Relaxed surfaces of CaBi2Se4 (P2/m)

Miller indices refer to the conventional cell with roughly a = 7.2 Å, b = 4.2 Å, c = 7.3 Å, beta = 108.3°. A slab's termination, or an adsorbate's site, needn't be the most stable one. Unless it was free, the lattice is the bulk crystal's, which may come from another functional.

A (10-2) slab (16 Bi, 8 Ca and 32 Se atoms), relaxed in r2SCAN:
56
Lattice="8.4045 0 0 0 13.891 0 0 0 29.3225" pbc="T T F"
Bi 0 4.197 7.791
Se 1.93 5.975 8.047
Se 6.475 5.975 8.047
Se 0 12.67 8.431
Se 4.202 12.688 8.45
Bi 2.121 0.643 9.227
Bi 6.283 0.643 9.227
Ca 0 7.622 9.376
Ca 4.202 5.255 9.634
Se 4.202 2.516 10.063
Se 0 2.705 10.088
Se 2.066 9.686 10.176
Se 6.338 9.686 10.176
Bi 0 11.468 10.907
Bi 4.202 11.455 10.951
Se 2.103 13.611 11.78
Se 6.301 13.611 11.78
Se 0 6.641 12.033
Se 4.202 6.642 12.1
Ca 0 1.564 12.845
Ca 4.202 1.578 12.783
Bi 2.05 8.552 12.94
Bi 6.355 8.552 12.94
Se 2.095 3.471 13.733
Se 6.309 3.471 13.733
Se 4.202 10.363 13.829
Se 0 10.354 13.865
Bi 4.202 5.37 14.615
Bi 0 5.337 14.708
Se 0 0.344 15.494
Se 4.202 0.352 15.458
Se 2.107 7.236 15.59
Se 6.297 7.236 15.59
Bi 2.152 2.155 16.382
Bi 6.252 2.155 16.382
Ca 0 9.128 16.539
Ca 4.202 9.143 16.477
Se 0 4.065 17.222
Se 4.202 4.065 17.289
Se 2.099 10.987 17.543
Se 6.305 10.987 17.543
Bi 0 13.143 18.372
Bi 4.202 13.129 18.415
Se 2.136 1.021 19.146
Se 6.268 1.021 19.146
Se 4.202 8.001 19.235
Se 0 8.19 19.259
Ca 0 5.451 19.688
Ca 4.202 3.085 19.946
Bi 2.081 10.064 20.096
Bi 6.324 10.064 20.096
Se 0 11.909 20.872
Se 4.202 11.927 20.892
Se 2.273 4.732 21.275
Se 6.132 4.732 21.275
Bi 4.202 6.509 21.531

A (10-2) slab (8 Bi, 4 Ca and 16 Se atoms), relaxed in r2SCAN with the first 14 atoms held:
28
Lattice="4.2022 0 0 0 13.891 0 0 0 30.1891" pbc="T T F"
Se 0 2.628 11.952
Se 2.101 9.652 11.958
Bi 0 11.547 12.873
Se 0 6.574 13.795
Se 2.101 13.441 13.789
Ca 0 1.504 14.661
Bi 2.101 8.45 14.661
Se 2.101 3.458 15.534
Se 0 10.326 15.528
Bi 0 5.353 16.449
Se 0 0.38 17.37
Se 2.101 7.248 17.364
Bi 2.101 2.257 18.237
Ca 0 9.202 18.237
Ca 0 0.473 7.86
Se 2.101 2.18 8.274
Bi 0 4.28 9.683
Se 2.101 6.14 9.776
Se 0 12.759 10.083
Bi 2.101 0.73 11.096
Ca 0 7.667 11.278
Se 0 4.219 18.942
Se 2.101 11.05 19.07
Bi 0 13.211 20.255
Se 2.101 1.061 20.939
Se 0 8.053 20.882
Bi 2.101 9.883 21.526
Se 0 11.691 22.595

A (10-2) slab (8 Bi, 4 Ca and 16 Se atoms), relaxed in r2SCAN with the first 14 atoms held:
28
Lattice="4.2022 0 0 0 13.891 0 0 0 30.1891" pbc="T T F"
Se 0 2.628 11.952
Se 2.101 9.652 11.958
Bi 0 11.547 12.873
Se 0 6.574 13.795
Se 2.101 13.441 13.789
Ca 0 1.504 14.661
Bi 2.101 8.45 14.661
Se 2.101 3.458 15.534
Se 0 10.326 15.528
Bi 0 5.353 16.449
Se 0 0.38 17.37
Se 2.101 7.248 17.364
Bi 2.101 2.257 18.237
Ca 0 9.202 18.237
Ca 0 0.569 7.969
Se 2.101 2.255 8.316
Se 2.101 6.356 9.546
Bi 0 4.471 9.716
Se 0 12.751 10.094
Bi 2.101 0.781 11.123
Ca 0 7.688 11.256
Se 0 4.203 18.96
Se 2.101 11.05 19.095
Bi 0 13.199 20.28
Se 2.101 1.072 20.937
Se 0 8.041 20.874
Bi 2.101 9.874 21.546
Se 0 11.732 22.621

A (100) slab (8 Bi, 4 Ca and 16 Se atoms), relaxed in r2SCAN:
28
Lattice="7.3078 0 0 0 8.4045 0 0 0 28.6134" pbc="T T F"
Bi 2.423 0 7.909
Se 4.823 0 9.044
Se 1.179 2.009 9.186
Se 4.895 4.202 9.249
Se 1.179 6.395 9.186
Bi 3.654 2.248 10.838
Bi 3.654 6.157 10.838
Ca 7.263 4.202 10.862
Ca 0.033 0 10.981
Se 2.405 4.202 12.475
Se 2.433 0 12.595
Se 6.005 2.107 12.605
Se 6.005 6.297 12.605
Bi 4.614 0 14.217
Bi 4.918 4.202 14.396
Se 3.527 2.095 16.008
Se 7.099 4.202 16.018
Se 3.527 6.309 16.008
Se 7.127 0 16.138
Ca 2.192 4.202 17.632
Ca 2.269 0 17.752
Bi 5.878 1.955 17.775
Bi 5.878 6.45 17.775
Se 4.636 0 19.364
Se 1.045 2.193 19.428
Se 1.045 6.211 19.428
Se 4.709 4.202 19.57
Bi 7.109 4.202 20.705

A (10-1) slab (12 Bi, 6 Ca and 24 Se atoms), relaxed in r2SCAN:
42
Lattice="4.2022 0 0 0 16.9752 0 0 0 32.5847" pbc="T T F"
Bi 2.101 2.25 7.423
Se 0 4.149 7.413
Se 0 16.945 7.435
Bi 0 16.901 10.035
Se 2.101 10.665 10.1
Se 2.101 2.135 10.17
Ca 0 4.345 10.261
Se 2.101 6.496 10.322
Se 2.101 14.767 10.388
Bi 0 8.704 10.562
Ca 0 12.658 10.692
Se 0 4.451 13.244
Bi 2.101 6.419 13.223
Se 0 8.638 13.24
Se 0 0.135 13.396
Bi 2.101 15.162 13.365
Se 0 12.957 13.49
Se 2.101 6.66 16.201
Ca 0 0.267 16.292
Se 2.101 2.439 16.254
Bi 0 4.506 16.328
Ca 0 8.754 16.292
Bi 0 13.002 16.257
Se 2.101 15.069 16.331
Se 2.101 10.848 16.384
Se 0 4.552 19.095
Se 0 0.399 19.189
Bi 2.101 2.346 19.22
Se 0 8.871 19.344
Se 0 13.058 19.341
Bi 2.101 11.089 19.362
Ca 0 4.85 21.892
Bi 0 8.804 22.022
Se 2.101 2.742 22.197
Se 2.101 11.012 22.263
Ca 0 13.164 22.324
Se 2.101 15.373 22.414
Bi 0 0.607 22.55
Se 2.101 6.843 22.485
Se 0 0.564 25.15
Se 0 13.359 25.172
Bi 2.101 15.258 25.162

A (111) slab (8 Bi, 4 Ca and 16 Se atoms), relaxed in r2SCAN with the first 14 atoms held:
28
Lattice="8.2946 0 0 0.1695 8.4282 0 0 0 24.0545" pbc="T T F"
Ca 0 0 10.534
Se 2.147 2.094 10.547
Bi 0.085 4.214 10.534
Bi 4.232 4.214 10.534
Se 2.177 6.29 10.496
Se 6.317 6.335 10.521
Se 6.288 2.138 10.573
Se 0.018 0.041 13.533
Bi 2.103 2.162 13.52
Bi 6.25 2.162 13.52
Se 8.342 4.237 13.481
Se 4.188 4.282 13.507
Ca 6.335 6.376 13.52
Se 4.159 0.086 13.559
Se 4.252 8.288 7.201
Se 0.168 4.155 7.599
Ca 2.195 2.058 7.675
Se 4.269 4.176 7.739
Bi 2.13 6.223 7.731
Bi 6.238 6.588 7.691
Se 0.171 8.392 7.665
Bi 4.205 0.152 16.324
Se 2.066 2.199 16.316
Ca 4.14 4.318 16.379
Se 6.334 6.412 16.389
Bi 0.267 8.216 16.363
Se 6.167 2.22 16.456
Se 2.253 6.516 16.854
